Relaxed structures from a DFT study of AlH3(NMe3) adsorbed on bare RuAl(110)

They can include metastable forms and reference structures, such as a clean host or a free molecule. Learned potentials proposed many of the starting structures, and made any amorphous part.

A slab (Al33C3H12NRu32), relaxed in r2SCAN+rVV10 with the first 32 atoms held:
81
Lattice="11.9071 0 0 -5.9535 8.4196 0 0 0 27" pbc="T T F"
Al 1.488 0 5
Al 4.465 0 5
Al 7.442 0 5
Al 10.419 0 5
Ru 0 2.105 5
Ru 2.977 2.105 5
Ru 5.954 2.105 5
Ru 8.93 2.105 5
Al -1.488 4.21 5
Al 1.488 4.21 5
Al 4.465 4.21 5
Al 7.442 4.21 5
Ru -2.977 6.315 5
Ru 0 6.315 5
Ru 2.977 6.315 5
Ru 5.954 6.315 5
Ru 0 0 7.105
Ru 2.977 0 7.105
Ru 5.954 0 7.105
Ru 8.93 0 7.105
Al -1.488 2.105 7.105
Al 1.488 2.105 7.105
Al 4.465 2.105 7.105
Al 7.442 2.105 7.105
Ru -2.977 4.21 7.105
Ru 0 4.21 7.105
Ru 2.977 4.21 7.105
Ru 5.954 4.21 7.105
Al -4.465 6.315 7.105
Al -1.488 6.315 7.105
Al 1.488 6.315 7.105
Al 4.465 6.315 7.105
Al 1.486 0.001 9.19
Al 4.465 -0.001 9.172
Al 7.444 0 9.191
Al 10.418 0.001 9.178
Ru 0.004 2.114 9.199
Ru 2.976 2.108 9.195
Ru 5.953 2.107 9.194
Ru 8.926 2.114 9.198
Al -1.489 4.209 9.221
Al 1.495 4.21 9.195
Al 4.465 4.209 9.202
Al 7.435 4.209 9.195
Ru -2.982 6.307 9.193
Ru 0.005 6.307 9.193
Ru 2.978 6.312 9.19
Ru 5.952 6.312 9.192
Al -1.488 6.272 11.235
Ru 3.001 0.008 11.266
Ru 5.931 0.008 11.27
Al -1.49 2.127 11.255
Al 1.478 2.085 11.309
Al 4.466 2.129 11.293
Al 7.451 2.087 11.306
Ru 2.969 4.207 11.284
Ru 5.962 4.208 11.283
Al -4.462 6.335 11.297
Al 1.486 6.331 11.294
Al 4.465 6.285 11.29
Ru 2.997 8.405 11.278
Ru 5.931 8.406 11.272
Ru 0.053 4.215 11.421
Ru 8.875 4.218 11.42
H 0.404 4.196 13.047
H 8.526 4.227 13.046
Al -1.491 4.049 13.405
H -2.368 7.133 13.947
H -0.591 7.125 13.945
H -1.498 2.851 14.474
C -1.48 6.906 14.541
N -1.485 5.48 14.924
H -3.579 5.443 15.147
H 0.609 5.428 15.148
H -1.476 7.535 15.437
C -2.693 5.216 15.739
C -0.279 5.207 15.739
H -2.708 4.165 16.023
H -0.272 4.156 16.022
H -2.681 5.847 16.634
H -0.287 5.837 16.635

A slab (Al33C3H12NRu32), relaxed in r2SCAN+rVV10 with the first 32 atoms held:
81
Lattice="11.9071 0 0 -5.9535 8.4196 0 0 0 27" pbc="T T F"
Al 1.488 0 5
Al 4.465 0 5
Al 7.442 0 5
Al 10.419 0 5
Ru 0 2.105 5
Ru 2.977 2.105 5
Ru 5.954 2.105 5
Ru 8.93 2.105 5
Al -1.488 4.21 5
Al 1.488 4.21 5
Al 4.465 4.21 5
Al 7.442 4.21 5
Ru -2.977 6.315 5
Ru 0 6.315 5
Ru 2.977 6.315 5
Ru 5.954 6.315 5
Ru 0 0 7.105
Ru 2.977 0 7.105
Ru 5.954 0 7.105
Ru 8.93 0 7.105
Al -1.488 2.105 7.105
Al 1.488 2.105 7.105
Al 4.465 2.105 7.105
Al 7.442 2.105 7.105
Ru -2.977 4.21 7.105
Ru 0 4.21 7.105
Ru 2.977 4.21 7.105
Ru 5.954 4.21 7.105
Al -4.465 6.315 7.105
Al -1.488 6.315 7.105
Al 1.488 6.315 7.105
Al 4.465 6.315 7.105
Al 1.487 -0.001 9.19
Al 4.465 0.001 9.177
Al 7.444 -0.001 9.19
Ru -0.003 2.107 9.188
Ru 2.972 2.113 9.192
Ru 5.958 2.113 9.192
Ru 8.933 2.108 9.19
Al -1.489 4.212 9.202
Al 1.48 4.21 9.194
Al 4.464 4.21 9.221
Al 7.451 4.211 9.194
Ru -2.977 6.314 9.195
Ru 0 6.312 9.195
Ru 2.974 6.306 9.2
Ru 5.957 6.305 9.2
Al 4.466 8.418 9.178
Al 4.464 2.139 11.236
Ru 8.954 0.011 11.272
Ru 11.888 0.012 11.276
Al -1.488 2.131 11.291
Al 1.485 2.092 11.282
Al 7.444 2.086 11.288
Ru 0.005 4.214 11.283
Ru 8.925 4.212 11.284
Al -4.474 6.328 11.305
Al -1.489 6.296 11.296
Al 1.497 6.334 11.309
Al 4.467 6.286 11.266
Ru -2.959 8.413 11.277
Ru -0.02 8.415 11.273
Ru 2.922 4.205 11.417
Ru 6.006 4.198 11.415
H 2.569 4.191 13.045
H 6.353 4.168 13.041
Al 4.463 4.294 13.416
H 3.422 1.232 13.767
H 5.794 1.42 13.921
H 4.492 5.47 14.5
C 3.306 1.785 14.703
H 2.364 2.33 14.671
C 5.694 1.96 14.866
N 4.432 2.734 14.865
H 6.542 2.637 14.97
H 3.299 1.075 15.536
H 5.688 1.243 15.693
C 4.287 3.389 16.187
H 3.362 3.963 16.208
H 5.117 4.072 16.349
H 4.269 2.625 16.972

A slab (Al33C3H12NRu32), relaxed in r2SCAN+rVV10 with the first 32 atoms held:
81
Lattice="11.9071 0 0 -5.9535 8.4196 0 0 0 27" pbc="T T F"
Al 1.488 0 5
Al 4.465 0 5
Al 7.442 0 5
Al 10.419 0 5
Ru 0 2.105 5
Ru 2.977 2.105 5
Ru 5.954 2.105 5
Ru 8.93 2.105 5
Al -1.488 4.21 5
Al 1.488 4.21 5
Al 4.465 4.21 5
Al 7.442 4.21 5
Ru -2.977 6.315 5
Ru 0 6.315 5
Ru 2.977 6.315 5
Ru 5.954 6.315 5
Ru 0 0 7.105
Ru 2.977 0 7.105
Ru 5.954 0 7.105
Ru 8.93 0 7.105
Al -1.488 2.105 7.105
Al 1.488 2.105 7.105
Al 4.465 2.105 7.105
Al 7.442 2.105 7.105
Ru -2.977 4.21 7.105
Ru 0 4.21 7.105
Ru 2.977 4.21 7.105
Ru 5.954 4.21 7.105
Al -4.465 6.315 7.105
Al -1.488 6.315 7.105
Al 1.488 6.315 7.105
Al 4.465 6.315 7.105
Al 1.488 0.001 9.178
Al 4.464 0 9.19
Al 10.421 0 9.191
Ru -0.005 2.114 9.198
Ru 2.981 2.113 9.198
Ru 5.953 2.108 9.195
Ru 8.93 2.106 9.194
Al -1.496 4.209 9.194
Al 1.489 4.209 9.221
Al 4.472 4.21 9.195
Al 7.442 4.209 9.203
Ru -2.978 6.312 9.192
Ru -0.005 6.307 9.193
Ru 2.982 6.307 9.193
Ru 5.955 6.312 9.19
Al 1.489 8.419 9.173
Al 1.489 6.272 11.237
Ru 5.978 0.007 11.267
Ru 8.909 0.007 11.27
Al 1.487 2.126 11.254
Al 4.454 2.084 11.309
Al 7.443 2.128 11.294
Al 10.428 2.087 11.306
Ru -2.968 4.208 11.283
Ru 5.945 4.206 11.284
Al -1.485 6.335 11.298
Al 4.463 6.33 11.293
Al 7.442 6.283 11.29
Ru -5.933 8.404 11.277
Ru -3 8.405 11.272
Ru -0.055 4.218 11.419
Ru 3.03 4.214 11.422
H -0.406 4.217 13.045
H 3.38 4.193 13.048
Al 1.486 4.041 13.404
H 0.672 7.142 13.944
H 2.448 7.086 13.965
H 1.468 2.837 14.468
C 1.546 6.89 14.549
N 1.497 5.464 14.929
H -0.6 5.484 15.116
H 3.585 5.354 15.188
H 1.554 7.517 15.447
C 0.269 5.229 15.721
C 2.681 5.16 15.765
H 2.655 4.109 16.049
H 0.22 4.176 15.996
H 0.283 5.851 16.622
H 2.676 5.791 16.659

A slab (Al33C3H12NRu32), relaxed in r2SCAN+rVV10 with the first 32 atoms held:
81
Lattice="11.9071 0 0 -5.9535 8.4196 0 0 0 27" pbc="T T F"
Al 1.488 0 5
Al 4.465 0 5
Al 7.442 0 5
Al 10.419 0 5
Ru 0 2.105 5
Ru 2.977 2.105 5
Ru 5.954 2.105 5
Ru 8.93 2.105 5
Al -1.488 4.21 5
Al 1.488 4.21 5
Al 4.465 4.21 5
Al 7.442 4.21 5
Ru -2.977 6.315 5
Ru 0 6.315 5
Ru 2.977 6.315 5
Ru 5.954 6.315 5
Ru 0 0 7.105
Ru 2.977 0 7.105
Ru 5.954 0 7.105
Ru 8.93 0 7.105
Al -1.488 2.105 7.105
Al 1.488 2.105 7.105
Al 4.465 2.105 7.105
Al 7.442 2.105 7.105
Ru -2.977 4.21 7.105
Ru 0 4.21 7.105
Ru 2.977 4.21 7.105
Ru 5.954 4.21 7.105
Al -4.465 6.315 7.105
Al -1.488 6.315 7.105
Al 1.488 6.315 7.105
Al 4.465 6.315 7.105
Al 1.498 0.007 9.21
Al 10.409 0.007 9.211
Ru -0.004 2.104 9.198
Ru 3.009 2.102 9.159
Ru 5.958 2.104 9.177
Ru 8.896 2.106 9.16
Al -1.498 4.202 9.212
Al 1.5 4.2 9.21
Al 4.477 4.224 9.187
Al 7.429 4.227 9.183
Ru -2.976 6.315 9.214
Ru 0 6.285 9.21
Ru 2.977 6.313 9.212
Ru 5.952 6.343 9.21
Al -1.473 8.402 9.185
Al 1.477 8.402 9.185
Al 1.605 2.097 11.168
Al 10.278 2.11 11.185
Al 4.494 2.103 11.25
Al 7.423 2.103 11.275
Ru 3.042 4.231 11.293
Ru 5.959 4.222 11.288
Ru 8.856 4.247 11.282
Al -1.438 6.234 11.322
Al 1.45 6.236 11.316
Al -4.515 6.397 11.318
Al 4.506 6.388 11.321
Ru -2.905 8.385 11.288
Ru 0.003 8.405 11.29
Ru 2.911 8.389 11.283
Ru 0.008 4.065 11.449
Ru 0.002 0.143 11.452
H -0.012 0.189 13.12
H -0.018 4.033 13.118
Al -0.032 2.113 13.363
H 2.937 3.312 13.62
H 2.917 0.888 13.674
H -1.193 2.101 14.455
C 2.415 0.917 14.648
C 2.445 3.325 14.601
H 1.791 0.03 14.74
N 1.573 2.134 14.737
H 1.846 4.23 14.677
H 3.172 0.933 15.439
H 3.213 3.31 15.381
C 0.961 2.171 16.088
H 0.333 1.293 16.227
H 0.338 3.059 16.179
H 1.752 2.19 16.844

A slab (Al33C3H12NRu32), relaxed in rev-vdW-DF2 with the first 32 atoms held:
81
Lattice="11.9714 0 0 -5.9857 8.465 0 0 0 27.1458" pbc="T T F"
Al 1.496 0 5.027
Al 4.489 0 5.027
Al 7.482 0 5.027
Al 10.475 0 5.027
Ru 0 2.116 5.027
Ru 2.993 2.116 5.027
Ru 5.986 2.116 5.027
Ru 8.978 2.116 5.027
Al -1.496 4.233 5.027
Al 1.496 4.233 5.027
Al 4.489 4.233 5.027
Al 7.482 4.233 5.027
Ru -2.993 6.349 5.027
Ru 0 6.349 5.027
Ru 2.993 6.349 5.027
Ru 5.986 6.349 5.027
Ru 0 0 7.143
Ru 2.993 0 7.143
Ru 5.986 0 7.143
Ru 8.978 0 7.143
Al -1.496 2.116 7.143
Al 1.496 2.116 7.143
Al 4.489 2.116 7.143
Al 7.482 2.116 7.143
Ru -2.993 4.233 7.143
Ru 0 4.233 7.143
Ru 2.993 4.233 7.143
Ru 5.986 4.233 7.143
Al -4.489 6.349 7.143
Al -1.496 6.349 7.143
Al 1.496 6.349 7.143
Al 4.489 6.349 7.143
Al 1.495 0.001 9.233
Al 7.485 0.001 9.234
Al 10.474 0.002 9.218
Ru 0.005 2.128 9.246
Ru 2.992 2.121 9.245
Ru 5.986 2.119 9.244
Ru 8.973 2.127 9.245
Al 1.498 4.233 9.24
Al 4.489 4.232 9.243
Al 7.48 4.232 9.239
Ru -2.999 6.339 9.24
Ru 0.006 6.339 9.24
Ru 2.995 6.345 9.24
Ru 5.984 6.344 9.242
Al -1.496 8.464 9.214
Al -1.496 4.232 9.275
Ru 3.017 0.011 11.307
Ru 5.963 0.01 11.312
Al -1.496 2.131 11.323
Ru 2.982 4.23 11.325
Ru 5.997 4.229 11.325
Al -1.497 6.313 11.306
Ru 3.015 8.447 11.318
Ru 5.962 8.448 11.313
Al 1.481 2.094 11.394
Al 4.489 2.142 11.38
Al 7.496 2.094 11.39
Al 4.49 6.315 11.377
Al -4.482 6.371 11.38
Al 1.49 6.37 11.377
Ru 0.055 4.24 11.474
Ru 8.922 4.24 11.472
H 0.398 4.239 13.118
H 8.579 4.257 13.116
Al -1.499 4.054 13.471
H -2.37 7.149 14.027
H -0.582 7.132 14.032
H -1.507 2.839 14.533
C -1.48 6.916 14.63
N -1.494 5.486 15.018
H 0.61 5.419 15.245
H -3.602 5.456 15.225
H -1.477 7.555 15.531
C -2.713 5.222 15.825
C -0.289 5.201 15.837
H -0.288 4.141 16.12
H -2.736 4.162 16.106
H -0.293 5.832 16.743
H -2.707 5.851 16.731

A slab (Al33C3H12NRu32), relaxed in vdW-DF2 with the first 32 atoms held:
81
Lattice="12.2309 0 0 -6.1155 8.6486 0 0 0 27.7344" pbc="T T F"
Al 1.528 0 5.136
Al 4.586 0 5.136
Al 7.644 0 5.136
Al 10.702 0 5.136
Ru 0 2.162 5.136
Ru 3.058 2.162 5.136
Ru 6.116 2.162 5.136
Ru 9.173 2.162 5.136
Al -1.529 4.324 5.136
Al 1.529 4.324 5.136
Al 4.586 4.324 5.136
Al 7.644 4.324 5.136
Ru -3.058 6.487 5.136
Ru 0 6.487 5.136
Ru 3.058 6.487 5.136
Ru 6.116 6.487 5.136
Ru 0 0 7.298
Ru 3.058 0 7.298
Ru 6.116 0 7.298
Ru 9.173 0 7.298
Al -1.528 2.162 7.298
Al 1.529 2.162 7.298
Al 4.586 2.162 7.298
Al 7.644 2.162 7.298
Ru -3.058 4.324 7.298
Ru 0 4.324 7.298
Ru 3.058 4.324 7.298
Ru 6.116 4.324 7.298
Al -4.586 6.487 7.298
Al -1.528 6.487 7.298
Al 1.529 6.487 7.298
Al 4.586 6.487 7.298
Al 1.528 0 9.43
Al 7.646 0 9.431
Al 10.701 0.002 9.418
Ru 0.006 2.18 9.442
Ru 3.057 2.168 9.44
Ru 6.115 2.167 9.439
Ru 9.167 2.18 9.441
Al 1.528 4.324 9.445
Al 4.586 4.324 9.438
Al 7.646 4.323 9.445
Ru -3.063 6.469 9.437
Ru 0.006 6.469 9.437
Ru 3.059 6.481 9.437
Ru 6.114 6.481 9.438
Al -1.528 8.646 9.415
Al -1.529 4.324 9.492
Al -1.53 2.168 11.542
Al -1.528 6.461 11.531
Ru 3.077 0.011 11.557
Ru 6.1 0.011 11.561
Al 1.517 2.144 11.628
Al 7.657 2.147 11.624
Al 4.586 2.184 11.621
Ru 3.051 4.323 11.572
Ru 6.123 4.321 11.572
Al -4.579 6.505 11.618
Al 1.521 6.501 11.615
Al 4.588 6.459 11.62
Ru 3.072 8.63 11.566
Ru 6.098 8.632 11.56
Ru 0.042 4.329 11.762
Ru 9.13 4.332 11.761
H 0.262 4.368 13.466
H 8.912 4.395 13.464
Al -1.531 4.065 13.818
H -2.382 7.177 14.479
H -0.607 7.153 14.486
H -1.54 2.828 14.824
C -1.5 6.936 15.072
N -1.521 5.479 15.439
H 0.59 5.39 15.685
H -3.637 5.45 15.666
H -1.495 7.552 15.978
C -2.756 5.208 16.259
C -0.302 5.176 16.271
H -0.31 4.123 16.544
H -2.781 4.154 16.528
H -2.744 5.822 17.165
H -0.304 5.794 17.174
